Relaxed surfaces of IrCuGa2 (P4/mmm)

Miller indices refer to the conventional cell with roughly a = 3.0 Å, c = 6.0 Å. A slab's termination, or an adsorbate's site, needn't be the most stable one. Unless it was free, the lattice is the bulk crystal's, which may come from another functional.

A (102) slab (7 Cu, 14 Ga and 7 Ir atoms), relaxed in r2SCAN:
28
Lattice="3.0724 0 0 0 8.4103 0 0 0 26.9835" pbc="T T F"
Ga 1.536 6.021 6.937
Ga 1.536 1.939 7.067
Cu 0 8.186 7.114
Ir 0 4.01 7.429
Ga 1.536 8.02 9.14
Cu 0 6.025 9.21
Ir 0 1.662 9.389
Ga 1.536 3.826 9.412
Ga 1.536 5.65 11.327
Ir 0 7.757 11.343
Ga 1.536 1.49 11.447
Cu 0 3.559 11.507
Ga 1.536 7.731 13.448
Cu 0 1.392 13.492
Ga 1.536 3.464 13.535
Ir 0 5.597 13.492
Ga 1.536 1.294 15.536
Cu 0 7.635 15.476
Ir 0 3.437 15.64
Ga 1.536 5.544 15.656
Ir 0 1.122 17.595
Ga 1.536 7.368 17.572
Ga 1.536 3.174 17.844
Cu 0 5.169 17.773
Ir 0 7.184 19.554
Ga 1.536 0.845 19.916
Cu 0 3.008 19.87
Ga 1.536 5.173 20.046
